Relaxed structures from a DFT study of N on Si's site next to interstitial F in Si (Fd-3m)

They can include metastable forms and reference structures, such as a clean host or a free molecule. Learned potentials proposed many of the starting structures, and made any amorphous part.

A periodic cell (FNSi255), relaxed in HSE06:
257
Lattice="-10.8781 10.8781 10.8781 10.8781 -10.8781 10.8781 10.8781 10.8781 -10.8781" pbc="T T T"
Si 10.88 10.87 -10.87
Si 9.514 9.513 -9.513
Si 8.159 10.875 -8.151
Si 6.8 9.516 -6.791
Si 12.225 9.511 -6.799
Si 8.159 8.154 -5.432
Si 13.59 8.157 -5.442
Si 5.46 10.883 -5.419
Si 4.077 4.1 -4.056
Si 6.797 6.787 -4.087
Si 12.228 6.798 -4.081
Si 4.086 9.522 -4.077
Si 9.525 9.515 -4.068
Si 6.831 12.237 -4.045
Si 13.589 5.374 -2.79
Si 8.158 5.438 -2.721
Si 2.718 5.453 -2.704
Si 5.445 8.156 -2.722
Si 10.887 8.17 -2.699
Si 2.723 10.884 -2.721
Si 8.213 10.882 -2.665
Si 5.443 13.607 -2.721
Si 15.009 6.68 -1.482
Si 4.079 1.358 -1.358
Si 14.947 1.355 -1.356
Si 6.797 4.075 -1.366
Si 12.231 4.081 -1.363
Si 17.691 4.05 -1.372
Si 4.084 6.807 -1.351
Si 9.519 6.802 -1.359
Si 1.364 9.528 -1.356
Si 6.807 9.518 -1.359
Si 4.082 12.245 -1.363
Si 20.39 1.351 -1.342
Si 1.368 4.085 -1.342
Si 13.651 7.996 -0.158
Si 5.442 0.001 0.001
Si 16.313 0 0.004
Si 2.727 2.717 0.008
Si 8.16 2.727 -0.003
Si 13.59 2.72 -0.002
Si 19.039 2.706 0.011
Si 0.013 5.436 0.011
Si 5.444 5.438 0.001
Si 16.335 5.399 -0.022
Si 10.888 5.461 0.008
Si 2.719 8.162 0.004
Si 8.163 8.162 0.003
Si 5.441 10.879 -0.004
Si 2.715 13.615 -0.019
Si 2.718 19.034 0.001
Si 4.078 -1.359 1.359
Si 1.365 1.354 1.363
Si 6.802 1.367 1.358
Si 12.228 1.36 1.353
Si 17.673 1.356 1.37
Si -1.344 4.063 1.362
Si 4.084 4.083 1.365
Si 9.527 4.093 1.355
Si 14.958 4.076 1.357
Si 1.363 6.802 1.37
Si 6.807 6.803 1.361
Si 12.272 6.831 1.354
Si -1.357 9.517 1.357
Si 4.082 9.516 1.358
Si 9.522 9.523 1.366
Si 1.359 12.247 1.353
Si 6.803 12.233 1.358
Si 4.076 14.957 1.355
Si 1.352 17.673 1.358
Si 5.436 -2.717 2.718
Si 16.318 -2.721 2.721
Si 2.722 -0.003 2.724
Si 8.161 0.006 2.715
Si 13.608 0.005 2.71
Si 0.009 2.71 2.727
Si 5.459 2.739 2.724
Si 10.88 2.729 2.716
Si 16.318 2.722 2.727
Si -2.697 5.416 2.718
Si 2.722 5.438 2.727
Si 13.604 5.448 2.712
Si 8.213 5.495 2.722
Si -0.003 8.158 2.727
Si 5.44 8.157 2.721
Si 11.012 8.32 2.716
Si 2.714 10.867 2.711
Si 8.162 10.886 2.73
Si -0.01 13.595 2.716
Si 5.435 13.59 2.709
Si 2.713 16.314 2.715
Si -0.02 19.016 2.724
Si 9.516 -4.067 4.067
Si 6.796 -1.351 4.073
Si 12.257 -1.36 4.061
Si -1.361 1.36 4.087
Si 4.086 1.372 4.079
Si 9.521 1.367 4.076
Si 14.966 1.361 4.09
Si -4.083 4.089 4.086
Si 1.359 4.08 4.087
Si 6.832 4.115 4.075
Si 12.244 4.09 4.074
Si -1.37 6.802 4.086
Si 4.081 6.797 4.087
Si 9.612 6.89 4.059
Si 1.358 9.509 4.09
Si 6.802 9.517 4.078
Si -1.371 12.231 4.074
Si 4.079 12.219 4.062
Si 9.474 12.27 4.118
Si 1.352 14.954 4.076
Si 6.786 14.959 4.067
Si -1.396 17.643 4.075
Si 4.07 17.679 4.073
Si 8.165 -2.711 5.419
Si 13.607 -2.715 5.436
Si 0 -0.001 5.447
Si 5.44 0.007 5.436
Si 10.908 0.008 5.41
Si 2.72 2.718 5.447
Si 8.164 2.734 5.437
Si 13.602 2.729 5.438
Si 5.443 5.438 5.446
Si 10.894 5.469 5.425
Si -2.749 8.172 5.429
Si 8.175 8.165 5.431
Si -0.01 10.874 5.438
Si 5.434 10.868 5.436
Si -2.75 13.581 5.425
Si 2.711 13.568 5.41
Si -0.015 16.311 5.437
Si 5.43 16.31 5.419
Si 10.858 -5.401 5.462
Si -2.717 2.725 5.451
Si -0.006 5.436 5.451
Si 2.714 8.138 5.459
Si 10.82 10.932 5.501
Si 8.12 13.617 5.462
Si 12.252 6.887 6.719
Si -4.168 12.223 6.719
Si 9.512 -6.793 6.806
Si 6.816 -4.097 6.76
Si 12.246 -4.063 6.807
Si 4.083 -1.364 6.791
Si 9.563 -1.361 6.752
Si 1.368 1.351 6.811
Si 6.799 1.369 6.797
Si 12.242 1.367 6.797
Si -1.348 4.067 6.822
Si 4.082 4.072 6.81
Si 9.529 4.1 6.788
Si 14.96 4.096 6.791
Si -4.083 6.802 6.8
Si 1.36 6.766 6.833
Si 6.81 6.8 6.791
Si -6.803 9.522 6.806
Si -1.377 9.515 6.791
Si 4.075 9.511 6.801
Si 9.497 9.52 6.822
Si 1.352 12.233 6.797
Si 6.782 12.229 6.807
Si -1.381 14.946 6.788
Si 4.08 14.913 6.753
Si 5.465 -2.745 8.106
Si 8.225 0.008 8.087
Si 13.594 5.492 8.111
Si -2.773 10.881 8.111
Si 10.857 -8.138 8.199
Si 8.158 -5.439 8.158
Si 10.891 -2.708 8.156
Si 2.731 -0.012 8.168
Si 0.018 2.701 8.191
Si 5.427 2.71 8.179
Si 10.879 2.733 8.153
Si -2.718 5.437 8.159
Si 2.716 5.384 8.213
Si 8.159 5.439 8.157
Si -5.441 8.16 8.161
Si -0.01 8.154 8.157
Si 5.441 8.152 8.156
Si 10.882 8.166 8.151
Si 2.713 10.874 8.157
Si 8.144 10.879 8.175
Si -5.447 13.593 8.151
Si -0.014 13.597 8.153
Si 5.427 13.584 8.156
Si 6.919 -1.412 9.394
Si 9.547 -4.094 9.506
Si 9.516 1.366 9.515
Si -4.066 4.071 9.522
Si 6.795 4.078 9.519
Si 12.24 4.112 9.488
Si -6.798 6.799 9.515
Si -1.352 6.785 9.522
Si 4.079 6.79 9.519
Si 9.522 6.8 9.512
Si -9.517 9.518 9.52
Si -4.08 9.517 9.515
Si 1.352 9.515 9.515
Si 6.79 9.513 9.527
Si -1.393 12.235 9.488
Si 1.396 -1.37 9.551
Si -1.264 1.335 9.613
Si 4.089 1.323 9.552
Si 1.384 3.983 9.612
Si 5.603 -0.054 10.719
Si 8.198 -2.738 10.855
Si 10.877 0.007 10.876
Si -2.7 2.708 10.886
Si 8.136 2.709 10.886
Si -5.436 5.434 10.875
Si 0.011 5.419 10.886
Si 5.435 5.433 10.881
Si 10.87 5.437 10.875
Si -2.715 8.155 10.875
Si 2.718 8.156 10.874
Si 8.158 8.153 10.879
Si -0.018 10.882 10.859
Si 0.137 -0.007 11.045
Si 2.726 2.582 11.045
Si 4.347 -1.627 11.872
Si 6.846 -4.127 12.197
Si 6.767 1.325 12.232
Si -1.37 4.088 12.244
Si 4.074 4.075 12.244
Si 9.504 4.07 12.233
Si -4.085 6.804 12.234
Si 1.364 6.794 12.236
Si 6.794 6.79 12.239
Si -1.36 9.521 12.233
Si 4.081 9.515 12.235
F 3.301 -0.574 12.506
Si 1.448 1.271 12.668
Si 5.495 -2.777 13.552
Si 8.149 -0.007 13.59
Si 5.277 2.585 13.594
Si -2.727 5.446 13.597
Si 2.711 5.435 13.608
Si 8.102 5.384 13.6
Si 0.007 8.162 13.587
Si -0.046 2.764 13.661
N 2.159 0.56 14.203
Si 4.069 -4.039 14.931
Si 6.758 -1.35 14.931
Si 1.435 -0.953 14.9
Si 3.671 1.284 14.9
Si 6.707 3.984 14.937
Si 1.327 4.123 14.996
Si 4.08 6.795 14.956
Si 2.716 -2.563 16.206
Si 5.282 0.002 16.206
Si 5.425 -5.41 16.307
Si 5.432 5.422 16.309
Si 2.665 2.776 16.379
Si 1.325 1.393 17.725
Si 2.709 0.01 19.04

A periodic cell (FNSi255), relaxed in DD-r2SCAN (8.5% exact exchange):
257
Lattice="-10.8755 10.8755 10.8755 10.8755 -10.8755 10.8755 10.8755 10.8755 -10.8755" pbc="T T T"
Si 10.876 10.869 -10.866
Si 9.511 9.511 -9.51
Si 8.156 10.874 -8.148
Si 14.944 6.8 -6.802
Si 6.798 9.514 -6.788
Si 12.222 9.51 -6.796
Si 8.156 8.153 -5.429
Si 13.586 8.156 -5.439
Si 5.457 10.881 -5.417
Si 4.075 4.1 -4.053
Si 6.794 6.787 -4.084
Si 12.225 6.797 -4.078
Si 4.084 9.52 -4.074
Si 9.522 9.514 -4.065
Si 6.828 12.236 -4.043
Si 13.585 5.374 -2.787
Si 8.155 5.437 -2.718
Si 2.716 5.453 -2.701
Si 5.442 8.156 -2.719
Si 10.884 8.169 -2.696
Si 2.722 10.882 -2.718
Si 8.209 10.88 -2.664
Si 5.441 13.605 -2.718
Si 15.004 6.68 -1.479
Si 4.077 1.359 -1.356
Si 14.943 1.356 -1.354
Si 6.795 4.075 -1.364
Si 12.227 4.081 -1.362
Si 17.686 4.05 -1.37
Si 9.516 6.801 -1.357
Si 1.362 9.526 -1.354
Si 6.805 9.517 -1.357
Si 4.08 12.243 -1.361
Si 20.385 1.352 -1.34
Si 1.366 4.085 -1.34
Si 4.082 6.807 -1.349
Si 13.648 7.996 -0.154
Si 5.439 0.002 0.003
Si 16.308 0 0.005
Si 2.725 2.717 0.01
Si 8.157 2.728 -0.001
Si 13.586 2.72 0
Si 19.033 2.707 0.013
Si 0.011 5.436 0.013
Si 5.442 5.438 0.003
Si 16.33 5.399 -0.021
Si 10.884 5.461 0.009
Si 2.718 8.161 0.006
Si 8.161 8.162 0.005
Si 5.439 10.877 -0.002
Si 2.714 13.612 -0.017
Si 2.716 19.03 0.003
Si 4.076 -1.357 1.361
Si 9.514 -1.356 1.356
Si 1.364 1.355 1.365
Si 6.799 1.368 1.36
Si 12.224 1.361 1.354
Si 17.668 1.357 1.371
Si -1.345 4.063 1.363
Si 4.082 4.083 1.366
Si 9.524 4.093 1.357
Si 14.954 4.076 1.358
Si 1.361 6.802 1.371
Si 6.804 6.802 1.362
Si 12.269 6.83 1.355
Si -1.358 9.515 1.358
Si 4.08 9.515 1.359
Si 9.519 9.522 1.367
Si 1.357 12.245 1.354
Si 6.8 12.232 1.36
Si 4.074 14.955 1.356
Si 1.35 17.67 1.36
Si 5.433 -2.715 2.719
Si 16.313 -2.72 2.723
Si 2.72 -0.001 2.725
Si 8.158 0.007 2.717
Si 13.603 0.006 2.712
Si 0.008 2.71 2.728
Si 5.456 2.739 2.725
Si 10.876 2.729 2.718
Si 16.313 2.722 2.728
Si -2.698 5.417 2.719
Si 2.72 5.438 2.728
Si 13.6 5.448 2.713
Si 8.209 5.494 2.723
Si -0.004 8.157 2.728
Si 5.438 8.156 2.723
Si 11.008 8.318 2.716
Si 2.712 10.866 2.712
Si 8.159 10.884 2.731
Si -0.011 13.593 2.718
Si 5.433 13.588 2.71
Si 2.711 16.311 2.717
Si -0.021 19.013 2.725
Si 9.513 -4.065 4.068
Si 14.953 -4.081 4.079
Si 12.252 -1.358 4.063
Si 6.794 -1.35 4.074
Si -1.361 1.361 4.088
Si 4.083 1.372 4.08
Si 9.518 1.368 4.076
Si 14.961 1.361 4.091
Si -4.083 4.089 4.086
Si 1.357 4.08 4.088
Si 6.829 4.115 4.076
Si 12.241 4.09 4.075
Si -1.371 6.801 4.086
Si 4.079 6.796 4.087
Si 9.608 6.889 4.06
Si 1.357 9.508 4.091
Si 6.799 9.516 4.079
Si -1.371 12.229 4.075
Si 4.076 12.217 4.063
Si 9.471 12.267 4.119
Si 1.35 14.952 4.076
Si 6.783 14.956 4.068
Si -1.397 17.64 4.076
Si 8.163 -2.709 5.42
Si 13.603 -2.713 5.437
Si 0 0 5.448
Si 5.438 0.008 5.437
Si 10.903 0.009 5.411
Si 2.718 2.719 5.448
Si 8.161 2.735 5.438
Si 13.597 2.729 5.439
Si 5.441 5.438 5.446
Si 10.89 5.469 5.425
Si -2.749 8.171 5.429
Si 8.172 8.164 5.432
Si -0.011 10.872 5.439
Si 5.432 10.867 5.437
Si -2.751 13.579 5.425
Si 2.709 13.566 5.411
Si -0.016 16.308 5.438
Si 5.427 16.307 5.42
Si 10.855 -5.399 5.462
Si -2.717 2.725 5.452
Si -0.007 5.435 5.452
Si 2.713 8.137 5.459
Si 10.818 10.929 5.501
Si 8.118 13.614 5.462
Si 12.248 6.886 6.72
Si -4.167 12.222 6.72
Si 9.509 -6.79 6.807
Si 6.814 -4.095 6.76
Si 12.242 -4.061 6.807
Si 4.081 -1.363 6.791
Si 9.558 -1.359 6.754
Si 1.367 1.352 6.811
Si 6.797 1.369 6.798
Si 12.238 1.368 6.797
Si -1.349 4.067 6.821
Si 4.08 4.072 6.81
Si 9.526 4.1 6.788
Si 14.956 4.095 6.792
Si -4.083 6.801 6.8
Si 1.358 6.766 6.832
Si 6.807 6.8 6.791
Si -6.803 9.521 6.806
Si -1.377 9.514 6.791
Si 4.073 9.51 6.802
Si 9.494 9.519 6.822
Si 1.351 12.231 6.797
Si 6.78 12.227 6.807
Si -1.382 14.944 6.788
Si 4.078 14.911 6.753
Si 5.462 -2.744 8.106
Si 8.219 0.008 8.089
Si 13.59 5.491 8.112
Si -2.773 10.879 8.112
Si 10.854 -8.135 8.198
Si 8.155 -5.437 8.158
Si 10.887 -2.706 8.156
Si 2.729 -0.011 8.168
Si 0.016 2.702 8.19
Si 5.425 2.71 8.179
Si 10.875 2.734 8.153
Si -2.718 5.437 8.159
Si 2.714 5.385 8.212
Si 8.156 5.439 8.157
Si -5.441 8.16 8.16
Si -0.011 8.153 8.157
Si 5.438 8.151 8.156
Si 10.878 8.165 8.15
Si 2.711 10.872 8.157
Si 8.141 10.878 8.174
Si -5.447 13.591 8.15
Si -0.015 13.594 8.152
Si 5.425 13.582 8.156
Si 6.913 -1.41 9.397
Si 9.543 -4.092 9.506
Si 9.513 1.367 9.514
Si -4.067 4.071 9.521
Si 6.793 4.078 9.519
Si 12.236 4.112 9.488
Si -6.798 6.799 9.515
Si -1.352 6.785 9.521
Si 4.077 6.789 9.519
Si 9.519 6.799 9.511
Si -9.516 9.516 9.52
Si -4.081 9.516 9.514
Si 1.35 9.514 9.515
Si 6.787 9.512 9.527
Si -1.393 12.233 9.488
Si 1.395 -1.368 9.552
Si -1.266 1.336 9.611
Si 4.086 1.323 9.552
Si 1.382 3.984 9.611
Si 5.597 -0.054 10.722
Si 8.195 -2.737 10.855
Si 10.873 0.008 10.875
Si -2.701 2.709 10.885
Si 8.133 2.709 10.885
Si -5.436 5.434 10.874
Si 0.01 5.42 10.885
Si 5.432 5.433 10.881
Si 10.866 5.436 10.874
Si -2.716 8.154 10.874
Si 2.717 8.155 10.874
Si 8.155 8.152 10.878
Si -0.019 10.88 10.859
Si 0.135 -0.005 11.044
Si 2.723 2.583 11.044
Si 4.341 -1.624 11.877
Si 6.842 -4.124 12.197
Si 6.764 1.325 12.231
Si -1.371 4.089 12.242
Si 4.072 4.075 12.242
Si 9.501 4.07 12.232
Si -4.085 6.803 12.233
Si 1.362 6.794 12.235
Si 6.791 6.789 12.237
Si 4.079 9.514 12.235
F 3.292 -0.58 12.514
Si 1.443 1.276 12.665
Si 5.492 -2.774 13.551
Si 8.146 -0.006 13.588
Si 5.276 2.586 13.592
Si -2.728 5.447 13.596
Si 2.709 5.435 13.606
Si 8.1 5.385 13.598
Si 0.006 8.161 13.586
Si -0.048 2.767 13.66
N 2.155 0.564 14.201
Si 4.067 -4.038 14.93
Si 6.756 -1.348 14.93
Si 1.434 -0.952 14.896
Si 3.671 1.285 14.896
Si 6.705 3.986 14.936
Si 1.327 4.124 14.994
Si 2.715 -2.562 16.204
Si 5.28 0.003 16.204
Si 5.423 -5.408 16.305
Si 5.429 5.422 16.307
Si 2.665 2.777 16.376
Si 1.325 1.394 17.722
Si 2.708 0.01 19.037

A periodic cell (FNSi255), relaxed in r2SCAN:
257
Lattice="-10.8885 10.8885 10.8885 10.8885 -10.8885 10.8885 10.8885 10.8885 -10.8885" pbc="T T T"
Si 10.89 10.881 -10.88
Si 9.522 9.523 -9.521
Si 8.165 10.887 -8.158
Si 14.961 6.808 -6.81
Si 6.806 9.526 -6.796
Si 12.236 9.522 -6.804
Si 8.166 8.163 -5.436
Si 13.602 8.165 -5.445
Si 5.463 10.894 -5.424
Si 4.08 4.105 -4.059
Si 6.802 6.795 -4.089
Si 12.239 6.805 -4.082
Si 4.088 9.532 -4.079
Si 9.534 9.525 -4.07
Si 6.836 12.25 -4.048
Si 13.602 5.382 -2.788
Si 8.165 5.444 -2.722
Si 2.719 5.46 -2.705
Si 5.449 8.165 -2.723
Si 10.897 8.179 -2.699
Si 2.725 10.895 -2.722
Si 8.218 10.893 -2.667
Si 5.447 13.621 -2.722
Si 15.021 6.691 -1.478
Si 4.082 1.361 -1.358
Si 14.961 1.358 -1.356
Si 6.803 4.08 -1.367
Si 12.241 4.086 -1.363
Si 17.707 4.054 -1.372
Si 4.087 6.815 -1.351
Si 9.527 6.809 -1.358
Si 1.364 9.538 -1.356
Si 6.812 9.528 -1.358
Si 4.085 12.258 -1.363
Si 20.409 1.353 -1.342
Si 1.368 4.09 -1.342
Si 13.664 8.011 -0.151
Si 5.446 0.002 0.002
Si 16.328 0 0.005
Si 2.729 2.72 0.009
Si 8.167 2.731 -0.001
Si 13.602 2.724 0
Si 19.056 2.71 0.013
Si 0.012 5.442 0.013
Si 5.448 5.445 0.002
Si 16.351 5.405 -0.021
Si 10.898 5.468 0.01
Si 2.721 8.171 0.005
Si 8.17 8.171 0.005
Si 5.445 10.89 -0.002
Si 2.717 13.629 -0.017
Si 2.719 19.053 0.002
Si 4.081 -1.359 1.362
Si 9.525 -1.358 1.357
Si 1.366 1.355 1.366
Si 6.807 1.37 1.361
Si 12.238 1.363 1.355
Si 17.689 1.359 1.372
Si -1.344 4.065 1.364
Si 4.087 4.088 1.367
Si 9.535 4.098 1.358
Si 14.972 4.08 1.36
Si 1.363 6.81 1.372
Si 6.812 6.81 1.363
Si 12.283 6.839 1.357
Si -1.359 9.526 1.36
Si 4.084 9.527 1.361
Si 9.53 9.533 1.368
Si 6.808 12.246 1.361
Si 1.359 12.26 1.355
Si 4.079 14.973 1.357
Si 1.352 17.691 1.361
Si 5.439 -2.718 2.722
Si 16.333 -2.723 2.725
Si 2.724 -0.002 2.728
Si 8.167 0.007 2.72
Si 13.619 0.006 2.715
Si 0.01 2.711 2.731
Si 5.463 2.743 2.728
Si 10.889 2.733 2.721
Si 16.332 2.725 2.731
Si -2.697 5.418 2.723
Si 2.723 5.445 2.731
Si 8.218 5.5 2.726
Si 13.616 5.454 2.716
Si -0.003 8.166 2.731
Si 5.444 8.165 2.725
Si 11.02 8.328 2.72
Si 2.715 10.88 2.715
Si 8.168 10.897 2.734
Si -0.011 13.609 2.721
Si 5.439 13.605 2.713
Si 2.715 16.331 2.72
Si -0.021 19.036 2.728
Si 9.524 -4.069 4.073
Si 14.971 -4.085 4.083
Si 6.802 -1.351 4.079
Si 12.266 -1.36 4.068
Si -1.363 1.362 4.093
Si 4.088 1.374 4.084
Si 9.529 1.37 4.081
Si 14.979 1.363 4.095
Si -4.087 4.093 4.091
Si 1.359 4.084 4.093
Si 6.837 4.119 4.081
Si 12.255 4.095 4.079
Si -1.371 6.809 4.091
Si 4.084 6.804 4.092
Si 9.619 6.897 4.065
Si 1.359 9.52 4.095
Si 6.807 9.527 4.083
Si -1.373 12.243 4.079
Si 4.081 12.232 4.068
Si 9.481 12.282 4.123
Si 1.352 14.97 4.081
Si 6.79 14.975 4.073
Si -1.398 17.662 4.081
Si 8.172 -2.712 5.426
Si 13.619 -2.716 5.443
Si 5.445 0.008 5.443
Si 10.915 0.009 5.418
Si 8.171 2.738 5.444
Si 13.613 2.732 5.445
Si 10.903 5.475 5.431
Si -2.751 8.18 5.435
Si 8.181 8.174 5.438
Si -0.011 10.885 5.445
Si 5.438 10.88 5.443
Si -2.754 13.595 5.431
Si 2.713 13.583 5.418
Si -0.016 16.328 5.444
Si 5.433 16.327 5.426
Si 10.867 -5.405 5.469
Si 0 0 5.454
Si -2.72 2.728 5.458
Si 2.722 2.722 5.454
Si -0.006 5.441 5.458
Si 5.447 5.444 5.453
Si 2.716 8.147 5.465
Si 10.829 10.944 5.508
Si 8.127 13.631 5.469
Si 12.263 6.894 6.726
Si -4.173 12.236 6.726
Si 9.52 -6.798 6.814
Si 6.821 -4.1 6.769
Si 12.257 -4.066 6.814
Si 4.086 -1.364 6.799
Si 9.569 -1.361 6.762
Si 1.368 1.354 6.819
Si 6.805 1.371 6.806
Si 12.252 1.369 6.804
Si -1.351 4.072 6.829
Si 4.085 4.076 6.819
Si 9.537 4.105 6.796
Si 14.974 4.1 6.799
Si -4.088 6.809 6.808
Si 1.36 6.774 6.84
Si 6.815 6.808 6.799
Si -6.811 9.533 6.812
Si -1.378 9.525 6.799
Si 4.078 9.522 6.809
Si 9.505 9.53 6.83
Si 1.352 12.246 6.804
Si 6.787 12.241 6.815
Si 4.082 14.93 6.763
Si -1.383 14.962 6.796
Si 5.469 -2.747 8.116
Si 8.228 0.008 8.1
Si 13.606 5.498 8.12
Si -2.776 10.892 8.12
Si 10.866 -8.145 8.208
Si 8.165 -5.443 8.168
Si 10.901 -2.71 8.165
Si 2.732 -0.011 8.177
Si 0.016 2.705 8.199
Si 5.431 2.713 8.189
Si 10.888 2.737 8.162
Si -2.722 5.443 8.169
Si 2.717 5.392 8.221
Si 8.166 5.445 8.167
Si -5.448 8.17 8.169
Si -0.011 8.163 8.166
Si 5.445 8.161 8.165
Si 10.892 8.175 8.159
Si 2.714 10.885 8.167
Si 8.15 10.891 8.184
Si -5.453 13.607 8.159
Si -0.015 13.611 8.162
Si 5.431 13.598 8.165
Si 6.919 -1.411 9.41
Si 9.556 -4.097 9.516
Si 9.524 1.369 9.525
Si -4.072 4.076 9.532
Si 6.801 4.083 9.53
Si 12.25 4.117 9.499
Si -6.806 6.807 9.525
Si -1.354 6.794 9.532
Si 4.082 6.798 9.53
Si 9.53 6.807 9.522
Si -9.528 9.528 9.53
Si -4.086 9.527 9.525
Si 1.352 9.525 9.526
Si 6.795 9.523 9.538
Si -1.395 12.248 9.499
Si 1.397 -1.368 9.563
Si -1.268 1.339 9.621
Si 4.09 1.325 9.563
Si 1.383 3.99 9.621
Si 5.6 -0.054 10.737
Si 8.205 -2.741 10.867
Si 10.887 0.008 10.888
Si -2.705 2.712 10.897
Si 8.142 2.712 10.898
Si -5.443 5.441 10.886
Si 0.009 5.427 10.897
Si 5.439 5.44 10.893
Si 10.879 5.443 10.887
Si -2.72 8.164 10.886
Si 2.72 8.165 10.886
Si 8.165 8.162 10.891
Si -0.019 10.893 10.871
Si 0.134 -0.004 11.056
Si 2.726 2.587 11.056
Si 4.355 -1.633 11.897
Si 6.858 -4.137 12.21
Si 6.771 1.327 12.245
Si 9.512 4.075 12.247
Si -4.091 6.812 12.247
Si 1.364 6.802 12.249
Si 4.083 9.526 12.249
Si -1.375 4.096 12.256
Si 4.077 4.08 12.257
Si 6.8 6.798 12.251
F 3.322 -0.599 12.584
Si 1.44 1.282 12.678
Si 5.51 -2.788 13.566
Si 8.156 -0.006 13.604
Si 5.282 2.59 13.608
Si 2.713 5.442 13.622
Si 8.11 5.392 13.614
Si -2.733 5.454 13.612
Si 0.005 8.171 13.602
Si -0.052 2.773 13.676
N 2.145 0.576 14.223
Si 4.073 -4.043 14.946
Si 6.765 -1.352 14.946
Si 1.432 -0.953 14.914
Si 3.674 1.289 14.914
Si 6.713 3.991 14.953
Si 1.328 4.129 15.012
Si 2.719 -2.564 16.22
Si 5.286 0.003 16.22
Si 5.43 -5.415 16.324
Si 5.436 5.429 16.326
Si 2.666 2.781 16.396
Si 1.326 1.396 17.743
Si 2.711 0.01 19.059
